Relaxed structures: amorphous SiO2/HfO2 with an oxide layer of 50% Sr and 50% Tc

Each slab has the added oxide between SiO2 below and HfO2 above. Learned potentials melted, quenched and relaxed it. DFT then relaxed only its middle, for up to 12 steps.

A slab (Hf24O114Si24Sr4Tc4), relaxed in r2SCAN:
170
Lattice="10.5 0 0 0 10.5 0 0 0 31" pbc="T T F"
O 2.104 0.169 5.541
O 1.002 2.716 5.479
O 2.278 7.878 5.5
O 9.487 4.816 5.596
O 1.642 5.239 5.607
O 3.65 2.209 5.744
O 10.461 9.365 5.803
Si 0.465 4.179 6.021
Si 2.14 1.703 6.093
Si 1.547 9.244 6.082
O 7.857 9.764 6.149
O 6.905 5.936 6.244
O 4.192 6.049 6.186
Si 2.596 6.413 6.205
O 9.032 7.354 6.186
O 5.622 3.816 6.343
O 6.033 1.217 6.515
Si 8.516 5.862 6.457
Si 9.152 8.893 6.615
Si 4.952 2.414 6.691
Si 5.515 5.344 6.858
Si 6.982 0.121 7.218
O 0.287 3.91 7.611
O 2.01 1.713 7.729
O 1.738 9.137 7.686
O 2.138 6.531 7.76
O 8.753 5.523 8.021
O 6.092 9.52 8.047
O 8.085 0.843 8.201
O 4.447 2.524 8.242
O 9.304 9.105 8.25
O 5.449 5.414 8.494
O 3.814 0.083 8.609
Si 2.284 7.912 8.583
Si 9.769 4.477 8.711
Si 3.244 1.565 8.772
O 3.886 8.082 8.831
Si 4.805 9.402 9.018
Si 9.059 10.418 9.18
O 8.615 3.5 9.445
O 10.413 0.448 9.859
O 0.2 5.067 9.944
Si 5.928 5.684 9.99
O 1.56 7.785 10.031
O 7.098 6.725 10.124
O 2.523 1.793 10.195
O 6.789 1.679 10.319
O 8.107 9.895 10.438
O 5.418 9.788 10.501
Si 7.469 3.147 10.555
O 6.277 4.215 10.575
O 0.17 2.66 10.745
O 4.592 6.198 10.808
Si 1.074 1.222 10.857
Si 6.744 0.188 10.954
O 1.827 10.149 11.207
Si 0.426 4.146 11.296
Si 1.929 8.602 11.363
Sr 8.283 7.518 11.752
O 7.99 3.136 12.118
O 1.857 4.022 12.125
O 3.326 8.154 12.075
Si 4.477 6.969 12.191
O 9.862 4.876 12.345
O 6.763 0.223 12.531
O 0.751 8.112 12.515
O 1.177 1.493 12.569
O 5.883 7.66 12.742
Si 2.222 2.665 13.006
Si 8.594 4.24 13.213
O 3.643 2.113 13.37
O 7.573 5.531 13.508
O 4.234 5.985 13.461
Sr 4.672 10.327 13.56
Sr 8.19 1.173 14.198
Tc 0.805 8.727 14.236
Hf 5.928 6.409 14.407
O 9.976 9.767 14.424
O 8.947 3.4 14.493
O 1.571 3.24 14.571
O 2.262 9.517 14.556
O 6.758 9.921 15.174
O 0.626 7.427 15.273
O 4.963 8.001 15.388
O 5.223 4.83 15.684
O 6.434 2.265 15.786
Si 6.262 8.762 16.113
Tc 2.032 3.511 16.242
O 7.178 7.33 16.224
O 3.431 2.627 16.484
Tc 6.189 3.703 16.636
O 2.372 5.14 16.576
O 7.683 4.513 16.806
O 9.083 9.329 17.081
O 1.289 9.471 17.321
O 0.813 2.916 17.352
Sr 3.844 7.454 17.61
O 5.745 9.186 17.588
O 9.668 6.217 18.091
Hf 7.67 6.449 18.073
O 5.577 3.329 18.187
Tc 10.331 9.652 18.151
O 5.649 6.005 18.418
O 10.136 0.786 18.728
O 2.078 7.368 19.24
O 7.499 0.564 19.332
O 2.188 1.231 19.322
O 7.654 4.751 19.387
O 7.574 7.978 19.419
Hf 0.751 2.488 19.478
Hf 0.444 6.314 19.548
O 10.245 8.489 19.472
O 1.33 4.454 19.552
Hf 6.054 9.663 19.558
O 4.505 8.39 19.883
Hf 5.632 4.864 20.069
O 4.869 0.53 20.369
O 4.246 3.408 20.51
O 9.567 2.706 20.608
O 4.11 5.962 20.88
Hf 3.139 0.941 21.011
Hf 8.279 1.071 20.999
O 9.498 6.287 21.003
Hf 3.035 7.815 20.973
Hf 2.737 4.475 21.134
Hf 8.616 8.288 21.143
Hf 8.451 4.452 21.15
O 9.52 9.994 21.325
O 2.239 9.673 21.448
O 1.738 2.629 21.48
O 7.132 2.802 21.537
O 6.816 5.774 21.541
O 6.976 9.557 21.512
O 1.625 6.235 21.558
O 2.911 0.926 23.189
O 8.158 0.921 23.177
O 2.915 4.423 23.195
O 8.161 4.428 23.179
O 2.912 7.918 23.189
O 8.16 7.92 23.183
O 0.387 0.924 23.378
O 5.632 0.914 23.377
O 0.388 4.421 23.383
O 5.637 4.417 23.386
O 0.386 7.922 23.377
O 5.635 7.915 23.383
Hf 1.505 2.672 23.677
Hf 6.748 2.666 23.661
Hf 1.506 6.171 23.674
Hf 6.754 6.167 23.671
Hf 1.503 9.671 23.668
Hf 6.749 9.667 23.666
Hf 4.167 0.913 24.774
Hf 9.415 0.921 24.762
Hf 4.17 4.414 24.779
Hf 9.415 4.421 24.766
Hf 4.167 7.913 24.774
Hf 9.418 7.921 24.765
O 8.123 2.673 25.128
O 8.125 6.172 25.145
O 2.876 9.67 25.14
O 8.123 9.677 25.135
O 0.063 2.67 25.198
O 2.876 2.666 25.152
O 5.319 2.661 25.196
O 0.065 6.173 25.192
O 2.875 6.173 25.151
O 5.319 6.163 25.201
O 0.065 9.671 25.191
O 5.318 9.663 25.199

A slab (Hf24O114Si24Sr4Tc4), relaxed in r2SCAN:
170
Lattice="10.5 0 0 0 10.5 0 0 0 31" pbc="T T F"
O 3.56 4.599 5.29
O 1.228 3.155 5.493
O 6.222 5.467 5.544
O 5.62 2.829 5.617
O 1.014 5.761 5.643
O 0.452 0.403 5.888
Si 5.069 4.354 5.937
Si 2.032 4.522 5.942
O 6.392 0.08 6.001
O 8.871 6.285 5.958
O 6.923 8.059 6.066
O 0.21 8.219 6.148
Si 7.275 6.494 6.299
Si 10.4 6.647 6.444
Si 0.953 1.858 6.454
Si 6.131 1.59 6.568
Si 10.399 9.663 6.82
Si 7.186 9.444 6.88
O 8.786 9.761 6.991
O 2.431 1.623 7.064
O 7.603 1.926 7.128
O 10.278 2.245 7.508
O 4.848 4.446 7.543
O 2.263 4.556 7.554
O 5.017 1.381 7.722
O 8.531 4.134 7.883
O 7.056 6.276 7.891
Si 8.781 2.547 8.015
O 0.083 6.417 8.054
Si 3.51 1.493 8.256
O 0.661 9.747 8.266
O 6.623 9.384 8.415
Si 3.548 4.322 8.513
Si 7.683 5.137 8.822
O 3.064 0.186 9.065
O 3.448 2.837 9.16
O 8.634 2.085 9.54
Si 1.563 10.264 9.514
Si 10.323 6.041 9.599
O 6.565 4.425 9.719
O 3.616 5.379 9.708
O 8.758 5.749 9.835
Si 6.565 9.374 10.04
O 0.643 4.737 10.146
O 0.829 1.047 10.196
O 7.055 0.313 10.648
O 0.08 7.243 10.649
O 7.444 8.112 10.603
O 5.067 9.085 10.629
O 1.813 9.171 10.67
Si 8.017 1.588 10.948
Si 6.548 4.299 11.342
Si 3.801 5.303 11.318
Si 0.375 1.339 11.732
O 7.298 2.884 11.656
O 4.989 4.293 11.749
Si 0.945 4.437 11.732
O 4.043 6.828 11.744
O 9.27 1.098 11.863
O 2.498 4.712 12.036
O 7.143 5.682 11.978
Si 7.377 7.301 12.031
Si 4.655 8.296 11.997
O 0.632 2.898 12.107
Si 10.352 7.114 12.263
Si 1.873 9.311 12.289
O 0.1 5.53 12.614
O 1.231 0.28 12.652
O 8.839 7.512 12.716
O 3.444 9.125 12.738
O 6.081 8.005 12.791
O 0.941 8.128 12.925
O 5.557 2.417 13.843
O 5.15 4.886 15.082
Tc 5.053 3.174 15.252
O 4.894 10.475 15.377
O 3.434 2.71 15.649
O 1.246 5.541 15.723
O 8.976 5.582 15.79
O 9.202 10.454 15.828
O 2.382 9.536 16.172
O 6.084 2.747 16.571
Tc 10.361 5.077 16.604
Tc 3.984 9.876 16.653
O 10.369 3.355 16.862
O 4.581 8.342 17.2
Sr 5.789 6.083 17.308
O 9.306 8.188 17.295
Tc 9.219 9.873 17.402
Sr 2.204 7.266 17.834
O 3.936 0.508 17.983
Sr 2.53 2.897 17.961
O 7.714 0.018 18.077
O 0.182 0.068 18.093
Sr 8.076 2.735 18.111
O 3.669 5.313 18.183
O 0.185 5.79 18.164
O 7.545 5.007 18.269
O 5.668 6.586 19.926
O 2.197 9.316 19.864
O 5.715 1.338 20.037
O 9.097 1.349 20.026
O 2.162 1.375 19.969
O 9.274 3.993 19.981
O 2.028 4.059 19.974
O 5.607 4.059 19.991
O 5.641 9.343 19.98
O 9.176 9.335 19.97
O 2.069 6.595 20.077
Hf 3.926 5.255 20.229
Hf 7.431 5.273 20.236
O 9.161 6.534 20.177
Hf 0.422 0.008 20.32
Hf 3.945 0.021 20.343
Hf 7.379 10.492 20.381
Hf 0.35 5.273 20.462
Hf 5.647 2.707 21.533
Hf 5.657 7.89 21.511
Hf 2.128 2.694 21.567
Hf 9.16 2.671 21.575
Hf 9.142 7.94 21.57
Hf 2.178 7.952 21.562
O 3.849 3.789 21.733
O 7.425 3.783 21.701
O 0.442 9.075 21.75
O 3.899 9.083 21.775
O 7.398 9.061 21.79
O 0.399 3.827 21.912
O 3.922 6.548 21.938
O 0.408 1.266 21.958
O 3.889 1.265 21.969
O 7.414 1.261 22.013
O 7.346 6.563 21.996
O 0.417 6.559 22.053
O 2.145 2.43 23.681
O 5.648 2.433 23.678
O 9.139 2.436 23.682
O 2.161 7.679 23.674
O 5.654 7.683 23.674
O 9.147 7.684 23.68
O 2.153 5.152 23.873
O 5.653 5.154 23.876
O 9.153 5.158 23.883
O 2.15 10.404 23.87
O 5.654 10.407 23.869
O 9.152 10.406 23.872
Hf 0.401 1.02 24.163
Hf 3.901 1.021 24.158
Hf 7.401 1.026 24.161
Hf 0.406 6.267 24.163
Hf 3.905 6.27 24.16
Hf 7.402 6.273 24.166
Hf 2.151 3.684 25.266
Hf 5.65 3.684 25.266
Hf 9.149 3.685 25.27
Hf 2.155 8.932 25.259
Hf 5.654 8.935 25.258
Hf 9.153 8.937 25.264
O 0.395 2.388 25.636
O 3.9 2.39 25.633
O 7.394 2.392 25.639
O 0.41 7.638 25.63
O 3.909 7.641 25.631
O 7.399 7.643 25.638
O 0.405 4.83 25.696
O 3.899 4.833 25.691
O 7.4 4.835 25.695
O 0.403 10.079 25.689
O 3.902 10.083 25.683
O 7.405 10.086 25.686

A slab (Hf24O114Si24Sr4Tc4), relaxed in r2SCAN:
170
Lattice="10.5 0 0 0 10.5 0 0 0 31" pbc="T T F"
O 8.038 7.598 5.404
O 9.515 9.741 5.427
O 1.297 8.131 5.49
O 1.614 5.299 5.607
O 1.598 0.231 5.654
O 8.597 4.931 5.79
O 2.584 2.646 5.904
O 6.602 9.758 5.883
Si 8.099 9.102 6.034
Si 0.568 9.525 5.987
Si 1.216 6.733 6.33
O 4.185 0.449 6.365
O 0.085 3.268 6.402
Si 1.607 3.85 6.412
Si 8.619 6.443 6.368
Si 2.69 1.112 6.487
O 10.165 6.702 6.77
Si 9.147 3.828 6.865
O 7.977 2.748 7.031
Si 5.559 10.349 7.023
O 8.351 9.051 7.646
O 0.426 9.484 7.614
O 7.773 6.522 7.741
O 2.138 6.81 7.665
O 6.371 1.012 7.77
O 2.039 4.202 7.93
O 2.243 1.185 8.056
O 9.152 0.88 8.231
Si 7.746 1.691 8.227
O 5.19 9.317 8.255
O 9.245 4.48 8.374
Si 9.56 9.828 8.401
Si 2.451 5.575 8.678
Si 8.066 5.465 8.921
O 4.051 5.562 8.924
O 6.657 4.666 9.001
Si 2.425 1.278 9.657
O 7.482 2.168 9.731
Si 4.954 10.022 9.731
O 3.991 0.826 9.835
Si 5.339 5.195 9.802
O 9.877 9.357 9.948
O 1.728 5.418 10.124
O 1.97 2.718 10.236
O 1.548 0.174 10.443
O 8.608 5.991 10.356
O 6.372 10.412 10.392
O 5.739 6.581 10.552
O 4.337 8.859 10.66
Si 7.043 1.254 10.996
Si 1.406 4.06 11.014
O 5.004 4.119 10.951
Si 0.54 9.598 11.086
O 10.247 4.039 11.23
Si 5.064 7.685 11.483
O 7.615 3.96 11.629
Si 8.897 4.964 11.606
O 1.43 8.288 11.564
O 8.364 0.835 11.775
O 6.024 2.003 12.008
Si 6.09 3.639 12.094
O 3.805 7.129 12.38
O 6.288 8.217 12.388
O 2.001 4.084 12.491
O 10.444 10.125 12.502
Si 2.331 7.777 12.813
Si 9.078 0.283 13.108
O 9.056 5.488 13.1
O 5.745 4.309 13.484
O 2.882 9.335 13.514
O 8.164 9.579 13.747
Sr 10.493 3.633 13.787
Si 6.804 8.739 13.824
O 1.833 6.905 14
O 5.594 10.013 14.005
O 9.347 1.469 14.143
Sr 3.538 5.019 14.107
O 3.65 1.382 14.498
Tc 3.964 10.243 14.568
Sr 7.297 5.451 14.985
O 6.586 7.731 14.986
O 6.882 1.415 15.488
O 1.897 3.414 15.512
O 8.892 3.491 15.713
O 9.346 7.226 15.764
O 1.555 0.672 16.09
Tc 8.329 1.889 16.205
O 4.957 4.822 16.248
O 3.876 9.669 16.169
O 9.357 0.595 16.543
Tc 1.763 2.213 16.744
Tc 9.659 7.885 17.27
O 0.677 8.646 17.263
O 0.416 2.589 17.675
O 3.176 2.216 17.812
O 8.401 8.98 17.835
O 7.815 2.333 17.871
O 7.185 5.89 17.875
Hf 5.327 5.224 18.004
O 9.714 6.639 18.471
O 4.052 6.717 18.548
Sr 2.945 9.139 18.576
O 4.096 4.183 19.54
O 9.297 0.683 19.634
O 1.759 0.76 19.63
O 6.623 4.129 19.64
O 9.215 4.079 19.705
O 1.544 4.218 19.73
Hf 8.051 5.746 19.696
O 1.663 7.477 19.711
O 6.683 0.619 19.761
Hf 8.032 9.568 19.817
Hf 8.166 2.349 19.92
Hf 2.743 2.534 19.908
O 7.075 7.692 19.87
Hf 2.853 5.861 19.956
O 9.711 9.095 20.795
O 4.62 9.31 20.758
O 4.426 2.174 20.991
Hf 0.379 0.564 21.051
O 9.715 6.081 21.081
Hf 0.13 4.199 21.227
O 4.482 6.04 21.221
Hf 5.488 4.112 21.253
Hf 0.521 7.657 21.315
Hf 5.715 7.671 21.319
Hf 5.523 0.517 21.369
O 9.769 2.347 21.356
O 1.727 2.427 21.646
O 6.907 2.442 21.649
O 6.951 5.772 21.61
O 1.717 5.855 21.721
O 1.552 9.435 21.727
O 7.003 9.443 21.713
O 3.518 0.64 23.269
O 8.768 0.64 23.273
O 3.515 4.14 23.271
O 8.768 4.14 23.275
O 3.518 7.64 23.267
O 8.77 7.639 23.273
O 0.989 0.64 23.461
O 6.24 0.64 23.465
O 0.988 4.141 23.465
O 6.238 4.138 23.465
O 0.989 7.641 23.464
O 6.242 7.639 23.464
Hf 2.105 9.39 23.75
Hf 2.104 2.392 23.752
Hf 7.356 2.39 23.757
Hf 2.103 5.892 23.751
Hf 7.355 5.888 23.755
Hf 7.356 9.39 23.755
Hf 4.768 0.638 24.855
Hf 10.021 0.639 24.856
Hf 4.767 4.138 24.855
Hf 10.018 4.139 24.859
Hf 4.768 7.639 24.852
Hf 10.019 7.64 24.857
O 3.473 2.392 25.227
O 8.724 2.392 25.232
O 3.472 5.894 25.226
O 8.722 5.891 25.231
O 3.473 9.393 25.224
O 8.724 9.393 25.23
O 0.666 2.388 25.279
O 5.915 2.389 25.282
O 0.665 5.89 25.28
O 5.913 5.888 25.277
O 0.666 9.39 25.277
O 5.915 9.388 25.277

A slab (Hf24O114Si24Sr4Tc4), relaxed in r2SCAN:
170
Lattice="10.5 0 0 0 10.5 0 0 0 31" pbc="T T F"
O 3.55 8.438 5.337
O 6.117 7.909 5.398
O 0.806 8.001 5.531
O 8.722 7.001 5.569
O 2.307 5.9 5.778
O 5.354 0.035 5.996
O 6.654 5.325 6.039
Si 2.321 7.546 5.959
Si 4.986 8.916 6.023
Si 7.18 6.887 6.129
O 6.625 2.439 6.4
Si 10.06 7.42 6.435
Si 6.469 0.862 6.921
O 7.717 10.283 6.864
O 0.992 3.598 6.972
Si 6.401 3.985 6.981
Si 1.484 5.181 7.026
O 0.138 6.085 7.196
O 9.618 8.591 7.487
O 4.889 4.062 7.551
O 7.299 7.582 7.614
O 2.421 7.739 7.573
O 4.834 8.659 7.629
Si 8.091 9.01 7.852
O 7.447 4.266 8.181
Si 1.266 2.675 8.306
O 2.571 5.163 8.252
O 0.709 1.144 8.419
Si 3.432 8.661 8.424
O 2.777 10.134 8.416
O 6.251 1.048 8.545
O 2.889 2.609 8.498
Si 3.678 4.028 8.618
O 7.914 9.737 9.35
Si 1.569 0.136 9.379
O 8.586 1.859 9.471
O 0.388 3.387 9.507
Si 7.359 0.772 9.684
Si 7.243 4.815 9.708
O 3.964 7.826 9.789
O 6.398 6.173 9.857
O 0.673 9.397 9.926
O 4.186 4.301 10.047
Si 9.429 3.053 10.163
O 8.827 4.614 10.239
O 6.622 3.622 10.569
O 2.159 0.885 10.724
Si 5.239 7.126 10.725
O 6.608 1.143 11.106
O 6.029 8.232 11.51
Si 0.222 9.144 11.49
Si 3.908 4.513 11.631
Si 6.176 2.643 11.737
O 9.678 2.586 11.689
Sr 0.402 5.504 11.668
O 4.626 5.993 11.778
O 10.029 7.774 11.828
O 9.685 10.394 11.879
O 2.411 4.517 12.076
O 4.697 3.143 12.18
Si 2.159 0.483 12.311
O 1.597 9.447 12.365
Si 9.94 1.315 12.667
O 3.621 0.567 13.004
Sr 7.752 8.63 13.034
O 1.016 1.357 13.089
O 7.026 2.851 13.093
O 2.638 7.006 13.42
O 10.479 4.177 13.751
O 6.267 0.481 13.861
O 8.884 1.298 13.885
Si 4.708 0.118 14.108
Si 7.338 1.77 14.249
O 4.613 8.95 14.191
Tc 3.366 7.736 14.723
O 7.499 7.34 14.944
O 2.075 3.131 15.271
Tc 0.751 4.17 15.277
O 4.25 0.644 15.567
O 1.207 5.78 15.621
O 4.143 6.576 15.627
O 2.157 8.58 15.667
O 9.728 9.826 15.659
O 7.245 2.15 15.761
O 10.04 3.614 16.448
Si 7.794 6.971 16.44
Hf 0.31 8.778 16.706
O 9.466 7.256 16.831
O 7.865 5.36 16.877
Sr 9.056 1.208 17.02
O 4.577 2.893 17.047
Tc 4.607 1.221 17.314
O 6.127 0.416 17.54
O 6.924 7.715 17.592
Hf 9.636 5.376 17.916
O 3.167 0.588 18.008
O 0.561 10.198 18.072
O 1.003 4.749 18.32
O 1.264 7.404 18.357
Sr 6.55 3.867 18.465
O 5.075 1.754 19.25
O 7.959 1.87 19.272
O 9.011 4.137 19.363
O 8.841 6.617 19.352
O 5.955 5.877 19.591
Hf 6.914 7.636 19.584
O 2.916 8.966 19.575
O 5.575 9.249 19.58
O 8.146 9.466 19.578
Hf 1.615 0.281 19.731
O 3.066 5.967 19.735
O 2.335 2.31 19.802
Hf 6.654 0.451 19.891
Tc 1.905 7.435 19.974
Hf 1.657 4.184 20.058
O 0.683 8.913 20.549
O 10.409 0.883 20.602
O 0.682 6.356 20.759
Hf 9.072 2.478 20.896
O 5.37 3.761 20.971
Hf 4.111 2.233 21.084
Hf 4.657 5.634 21.142
Hf 9.199 5.602 21.08
Hf 9.34 9.473 21.135
O 0.105 3.881 21.223
Hf 4.332 9.215 21.199
O 5.471 7.525 21.415
O 2.809 0.368 21.483
O 5.358 0.552 21.462
O 8.044 0.616 21.588
O 2.994 4.13 21.616
O 2.858 7.641 21.638
O 8.32 7.583 21.558
O 8.001 4.078 21.674
O 4.032 2.308 23.26
O 9.281 2.305 23.259
O 4.033 5.797 23.259
O 9.281 5.802 23.258
O 4.035 9.297 23.254
O 9.288 9.3 23.258
O 1.502 2.3 23.449
O 1.503 5.799 23.45
O 6.758 9.299 23.447
O 6.753 2.302 23.453
O 6.754 5.8 23.455
O 1.508 9.3 23.457
Hf 2.619 0.552 23.739
Hf 7.871 0.552 23.735
Hf 2.622 4.051 23.741
Hf 7.871 4.051 23.741
Hf 2.622 7.549 23.737
Hf 7.874 7.55 23.74
Hf 0.033 2.301 24.843
Hf 5.284 2.3 24.845
Hf 0.036 5.8 24.844
Hf 5.285 5.798 24.846
Hf 0.034 9.299 24.846
Hf 5.287 9.298 24.838
O 3.988 0.553 25.21
O 9.235 0.554 25.211
O 3.989 4.058 25.219
O 9.24 4.058 25.216
O 3.991 7.551 25.209
O 9.242 7.552 25.216
O 6.429 0.547 25.26
O 1.178 0.552 25.268
O 1.183 4.048 25.267
O 6.433 4.047 25.27
O 1.184 7.548 25.266
O 6.434 7.552 25.267

A slab (Hf24O114Si24Sr4Tc4), relaxed in r2SCAN:
170
Lattice="10.5 0 0 0 10.5 0 0 0 31" pbc="T T F"
O 10.174 3.996 5.34
O 0.719 6.55 5.407
O 10.313 9.225 5.5
O 7.575 3.194 5.641
O 9.475 1.37 5.731
O 2.319 4.42 5.718
O 6.128 1.006 5.818
Si 9.132 2.937 6.048
O 4.923 3.544 5.992
Si 0.816 5 5.972
Si 0.765 8.012 6.111
O 2.261 8.677 6.171
Si 6.217 2.586 6.319
O 4.152 6.164 6.26
Si 10.264 0.127 6.385
O 5.412 8.695 6.394
Si 3.755 4.588 6.491
O 3.888 0.28 6.571
O 1.303 0.606 6.601
Si 5.433 10.312 6.712
Si 2.505 10.096 6.973
Si 4.936 7.294 7.137
O 0.504 5.069 7.57
O 6.242 6.45 7.584
O 9.269 3.171 7.652
O 0.287 7.834 7.655
O 9.679 10.195 7.847
O 6.409 2.52 7.944
O 8.171 8.088 8.005
O 3.454 4.271 8.055
O 6.099 10.469 8.195
Si 9.75 4.507 8.437
O 4.032 7.667 8.441
Si 9.619 8.668 8.405
O 8.523 5.543 8.564
Si 7.463 6.754 8.577
O 2.544 9.824 8.566
Si 6.594 1.3 9.005
Si 3.294 8.711 9.469
O 8.111 1.09 9.614
Si 3.378 4.319 9.654
O 10.287 4.177 9.912
O 6.829 6.941 10.044
O 9.75 8.357 9.973
O 2.291 3.215 10.145
O 5.681 1.595 10.319
O 4.873 4.173 10.329
O 2.874 5.703 10.371
O 4.454 9.375 10.368
O 2.166 8.233 10.515
Si 0.853 3.487 10.944
O 7.005 9.695 10.905
Si 8.113 0.386 11.079
Si 5.52 9.432 11.542
O 0.291 2.194 11.623
Si 6.835 6.941 11.649
Si 9.498 8.435 11.552
O 9.339 10.081 11.769
Si 5.947 1.593 11.933
Si 5.199 4.399 11.91
Si 2.56 5.563 11.982
O 1.237 4.639 12.092
O 8.315 7.469 12.109
Si 1.923 8.344 12.134
O 7.559 1.439 12.174
O 6.429 5.449 12.154
O 5.704 7.971 12.238
O 0.303 8.129 12.398
O 5.249 0.232 12.505
O 5.529 2.972 12.601
O 3.857 4.857 12.671
O 2.498 6.961 12.756
O 2.388 9.667 12.829
Sr 0.665 0.661 13.207
O 9.643 3.605 15.159
O 4.856 3.538 15.279
O 9.799 10.491 15.296
O 5.532 9.39 15.553
O 1.253 5.201 15.972
O 6.762 5.356 16.241
O 4.028 6.026 16.183
Tc 0.326 3.809 16.327
O 1.36 2.418 16.353
Tc 5.155 4.752 16.388
O 7.93 1.504 16.652
Tc 8.967 0.191 16.775
O 3.101 9.186 16.855
Tc 4.818 9.336 17.054
O 8.017 9.304 17.12
Sr 2.096 6.84 17.681
Sr 8.122 6.814 17.757
O 5.043 0.369 17.853
O 10.098 4.092 17.884
O 5.403 7.934 17.916
O 10.171 0.57 18.003
O 4.919 4.088 17.984
Sr 2.334 0.916 18.119
O 10.373 7.586 18.089
O 3.726 2.202 19.795
O 1.075 2.367 19.759
O 1.128 5.828 19.77
O 3.808 6.046 19.809
O 6.359 5.977 19.761
O 3.815 9.431 19.839
O 1.144 9.586 19.776
O 6.248 2.439 19.905
O 9.071 5.918 19.869
O 6.326 9.426 19.937
O 9.076 2.421 19.979
Hf 10.389 7.756 20.049
O 9.091 9.441 19.977
Hf 5.18 4.214 20.136
Hf 10.371 4.155 20.176
Hf 5.193 0.671 20.257
Hf 10.302 0.683 20.27
Hf 5.16 7.697 20.25
Hf 2.464 2.405 21.38
Hf 7.692 2.457 21.422
Hf 2.468 5.915 21.351
Hf 7.761 5.948 21.414
Hf 2.476 9.443 21.385
O 1.397 7.685 21.491
Hf 7.728 9.407 21.451
O 1.339 4.138 21.608
O 6.594 4.235 21.609
O 1.331 0.699 21.68
O 6.611 0.693 21.701
O 3.885 4.16 21.734
O 6.584 7.645 21.689
O 9.136 4.211 21.845
O 9.117 7.651 21.843
O 3.898 0.654 21.859
O 9.102 0.674 21.899
O 3.892 7.689 21.855
O 2.736 2.434 23.529
O 7.987 2.437 23.533
O 2.727 5.92 23.532
O 7.977 5.92 23.533
O 2.734 9.424 23.53
O 7.986 9.424 23.531
O 0.01 2.426 23.723
O 5.261 2.429 23.726
O 0.004 5.923 23.728
O 5.253 5.928 23.732
O 0.011 9.421 23.72
O 5.256 9.425 23.727
Hf 4.146 0.679 24.015
Hf 9.397 0.673 24.013
Hf 4.14 4.177 24.018
Hf 9.387 4.173 24.019
Hf 4.14 7.676 24.019
Hf 9.392 7.672 24.016
Hf 1.478 2.425 25.111
Hf 6.729 2.429 25.116
Hf 1.473 5.921 25.115
Hf 6.724 5.926 25.119
Hf 1.476 9.421 25.111
Hf 6.727 9.426 25.113
O 0.329 0.671 25.538
O 2.768 0.677 25.48
O 5.58 0.677 25.541
O 8.02 0.678 25.48
O 0.323 4.173 25.545
O 2.764 4.175 25.489
O 5.573 4.177 25.547
O 8.014 4.177 25.494
O 0.325 7.674 25.544
O 2.765 7.674 25.486
O 5.575 7.681 25.549
O 8.017 7.674 25.484
